Relaxed structures: P3121 GeO2(10-10) on Pmc21 AlGaN2(100) [wurtzite (11-20)]

1 cell of GeO2(10-10) on 1 of AlGaN2(100), with [1-210] along [001]; the film is strained by +3.2% and −3.8% in the plane and +1.1% along its normal. The learned potential PET-MAD placed the film on the substrate, for up to three pairs of terminations. DFT then relaxed up to 6 Å on each side of the interface, with the rest of the substrate held and the rest of the film rigid, and the same atoms of each slab alone.

The strained slab of P3121 GeO2(10-10) alone (15 Ge and 30 O atoms), relaxed in r2SCAN+rVV10:
45
Lattice="5.0877 0 0 0 5.4351 0 0 0 35.84" pbc="T T F"
O 2.507 0.203 7.11
O 0.063 1.065 7.953
Ge 3.475 1.375 8.005
O 3.093 3.027 8.19
Ge 1.323 5.416 8.423
O 0.828 3.933 9.098
O 2.398 1.045 9.508
Ge 2.161 2.997 9.866
O 3.366 4.157 10.42
O 1.301 2.537 11.355
O 0.499 5.308 11.648
Ge 3.954 4.757 11.928
Ge 1.433 1.138 12.415
O 3.092 0.665 12.652
O 3.8 3.414 13
O 0.79 1.609 13.963
Ge 4.83 2.961 14.326
O 0.785 4.317 14.685
O 3.801 2.503 15.652
O 3.091 5.252 16.001
Ge 1.431 4.779 16.235
Ge 3.977 1.138 16.728
O 0.548 0.665 16.965
O 1.256 3.414 17.312
O 3.334 1.609 18.276
Ge 2.286 2.961 18.639
O 3.329 4.317 18.998
O 1.258 2.503 19.965
O 0.547 5.252 20.314
Ge 3.975 4.779 20.547
Ge 1.433 1.138 21.041
O 3.092 0.665 21.277
O 3.8 3.414 21.625
O 0.797 1.614 22.591
Ge 4.826 2.953 22.948
O 0.72 4.344 23.35
O 3.795 2.501 24.272
O 2.998 5.251 24.777
Ge 1.333 4.766 24.919
Ge 3.896 1.177 25.396
O 0.431 0.612 25.682
O 1.274 3.312 25.897
O 3.309 1.702 26.957
Ge 2.217 2.996 27.348
O 2.08 3.814 28.736

The interface (12 Al, 12 Ga, 15 Ge, 24 N and 30 O atoms), relaxed in r2SCAN+rVV10:
93
Lattice="5.0877 0 0 0 5.4351 0 0 0 53.76" pbc="T T F"
N 3.234 1.844 6.907
N 0.689 3.591 6.907
Al 4.994 1.993 7.119
Al 2.449 3.441 7.122
Ga 2.554 0.9 8.423
Ga 0.01 4.534 8.425
N 0.597 0.937 8.475
N 3.14 4.497 8.477
N 3.195 1.841 10.041
N 0.65 3.593 10.041
Al 0.003 1.819 10.066
Al 2.546 3.615 10.066
N 0.588 0.94 11.618
Ga 2.547 0.913 11.615
Ga 0.003 4.521 11.615
N 3.132 4.494 11.619
Al 0 1.816 13.184
N 3.199 1.854 13.184
N 0.655 3.581 13.184
Al 2.544 3.619 13.184
N 0.58 0.944 14.755
Ga 2.542 0.915 14.755
N 3.124 4.491 14.755
Ga 5.086 4.52 14.755
Al 0 1.816 16.325
N 3.199 1.854 16.325
N 0.655 3.581 16.325
Al 2.544 3.619 16.325
N 0.58 0.944 17.896
Ga 2.542 0.915 17.896
N 3.124 4.491 17.896
Ga 5.086 4.52 17.896
Al 5.087 1.82 19.46
N 3.196 1.85 19.464
N 0.652 3.587 19.457
Al 2.542 3.619 19.477
N 0.584 0.945 21.024
Ga 2.54 0.908 21.027
Ga 5.081 4.526 21.019
N 3.121 4.485 21.064
Al 0.012 1.84 22.582
N 3.207 1.835 22.592
N 0.642 3.599 22.57
Al 2.53 3.606 22.658
Ga 2.612 0.848 24.143
N 0.669 0.909 24.115
Ga 5.033 4.535 24.14
N 3.115 4.459 24.288
O 0.772 3.434 25.336
O 3.571 2.066 25.353
Ge 0.214 1.614 25.8
Ge 2.419 3.301 26.077
O 4.815 0.063 26.533
O 1.573 1.858 26.863
O 2.836 4.061 27.589
Ge 4.061 5.226 28.059
O 3.4 1.295 28.593
O 0.094 4.675 29.274
O 0.867 2.086 29.879
Ge 2.537 1.67 30.046
Ge 5.07 3.455 30.521
O 3.411 2.982 30.757
O 2.703 0.297 31.105
O 0.625 3.926 32.068
Ge 1.673 5.278 32.431
O 0.63 1.199 32.79
O 2.701 4.821 33.757
O 3.412 2.135 34.106
Ge 5.072 1.661 34.34
Ge 2.526 3.455 34.833
O 0.867 2.982 35.07
O 0.159 0.297 35.417
O 3.169 3.926 36.381
Ge 4.216 5.278 36.744
O 3.173 1.199 37.103
O 0.158 4.821 38.07
O 0.868 2.135 38.419
Ge 2.528 1.661 38.652
Ge 5.07 3.455 39.146
O 3.411 2.982 39.383
O 2.703 0.297 39.73
O 0.618 3.931 40.696
Ge 1.677 5.271 41.053
O 0.695 1.226 41.455
O 2.708 4.818 42.377
O 3.505 2.133 42.883
Ge 0.082 1.648 43.024
Ge 2.606 3.494 43.501
O 0.984 2.929 43.787
O 0.141 0.194 44.002
O 3.194 4.019 45.062
Ge 4.285 5.313 45.453
O 4.423 0.696 46.841

The interface (12 Al, 12 Ga, 15 Ge, 24 N and 30 O atoms), relaxed in r2SCAN+rVV10:
93
Lattice="5.0877 0 0 0 5.4351 0 0 0 53.76" pbc="T T F"
N 0.616 0.947 7.405
N 3.158 4.485 7.405
Ga 2.424 0.736 7.584
Ga 4.968 4.695 7.584
Al 0.004 1.836 8.912
N 3.204 1.845 8.937
N 0.656 3.588 8.938
Al 2.545 3.597 8.911
Ga 2.541 0.906 10.538
N 0.579 0.953 10.514
N 3.122 4.481 10.513
Ga 5.083 4.528 10.538
N 3.194 1.85 12.087
Al 5.086 1.818 12.089
N 0.649 3.585 12.088
Al 2.541 3.617 12.089
N 0.58 0.944 13.657
Ga 2.542 0.915 13.657
N 3.124 4.491 13.657
Ga 5.086 4.52 13.657
Al 0 1.816 15.227
N 3.199 1.854 15.227
N 0.655 3.581 15.227
Al 2.544 3.619 15.227
N 0.58 0.944 16.798
Ga 2.542 0.915 16.798
N 3.124 4.491 16.798
Ga 5.086 4.52 16.798
Al 0 1.816 18.369
N 3.199 1.854 18.369
N 0.655 3.581 18.369
Al 2.544 3.619 18.369
Ga 2.543 0.914 19.939
N 3.131 4.497 19.928
Ga 5.087 4.523 19.929
N 0.584 0.946 19.951
Al 0.016 1.826 21.529
N 3.204 1.847 21.537
N 0.654 3.589 21.472
Al 2.536 3.618 21.485
N 3.141 4.485 23.039
N 0.59 0.936 23.127
Ga 2.534 0.872 23.056
Ga 0.005 4.508 23.087
N 0.674 3.565 24.525
Al 2.466 3.613 24.557
N 3.242 1.818 24.743
Al 0.057 1.921 24.653
O 2.86 4.593 25.954
Ge 2.643 0.874 26.171
O 0.884 1.389 26.324
O 4.095 2.97 27.379
O 3.156 0.647 27.838
Ge 0.503 2.295 27.913
Ge 3.132 4.284 28.066
O 1.517 3.647 28.258
O 0.639 1.088 29.129
O 3.829 4.387 29.697
Ge 4.584 0.417 30.275
O 3.454 1.685 30.659
O 0.48 5.355 31.62
O 1.191 2.669 31.97
Ge 2.85 2.196 32.203
Ge 0.305 3.99 32.697
O 3.734 3.517 32.933
O 3.026 0.831 33.281
O 0.948 4.461 34.244
Ge 1.995 0.377 34.607
O 0.952 1.734 34.966
O 3.024 5.355 35.933
O 3.735 2.669 36.282
Ge 0.306 2.196 36.516
Ge 2.849 3.99 37.01
O 1.19 3.517 37.246
O 0.482 0.831 37.594
O 3.491 4.461 38.557
Ge 4.539 0.377 38.92
O 3.496 1.734 39.279
O 0.48 5.355 40.246
O 1.191 2.669 40.595
Ge 2.85 2.196 40.829
Ge 0.307 4.012 41.324
O 3.752 3.482 41.59
O 3.058 0.758 41.825
O 0.854 4.624 42.858
Ge 2.222 0.201 43.251
O 1.825 1.755 44.059
O 3.152 4.638 44.317
O 4.447 2.383 44.935
Ge 2.884 3.059 44.985
Ge 0.695 1.557 45.711
O 0.621 5.408 46.128
O 1.827 2.799 46.341

The strained slab of P3121 GeO2(10-10) alone (15 Ge and 30 O atoms), relaxed in r2SCAN+rVV10:
45
Lattice="5.0877 0 0 0 5.4351 0 0 0 33.6" pbc="T T F"
O 0.79 1.771 6.825
O 0.159 4.482 6.864
Ge 0.954 0.317 7.747
Ge 0.079 3.013 7.803
O 2.603 5.318 8.091
O 3.527 2.673 8.244
Ge 2.655 3.889 9.131
O 0.207 0.7 9.293
O 1.008 3.336 9.291
O 3.376 4.379 10.629
Ge 4.468 0.319 10.76
O 3.48 1.715 11.098
O 0.479 5.365 12.062
O 1.19 2.679 12.411
Ge 2.849 2.206 12.645
Ge 0.304 4 13.138
O 3.733 3.526 13.375
O 3.025 0.841 13.722
O 0.947 4.47 14.686
Ge 1.994 0.387 15.049
O 0.951 1.744 15.408
O 3.023 5.365 16.375
O 3.734 2.679 16.724
Ge 0.305 2.206 16.957
Ge 2.848 4 17.451
O 1.189 3.526 17.688
O 0.481 0.841 18.035
O 3.49 4.47 18.999
Ge 4.538 0.387 19.361
O 3.495 1.744 19.721
O 0.479 5.365 20.687
O 1.19 2.679 21.037
Ge 2.849 2.206 21.27
Ge 0.306 4.022 21.766
O 3.751 3.492 22.032
O 3.058 0.768 22.266
O 0.853 4.633 23.299
Ge 2.221 0.211 23.692
O 1.824 1.764 24.501
O 3.151 4.648 24.759
O 4.446 2.393 25.376
Ge 2.883 3.068 25.427
Ge 0.694 1.566 26.152
O 0.62 5.418 26.57
O 1.826 2.808 26.783
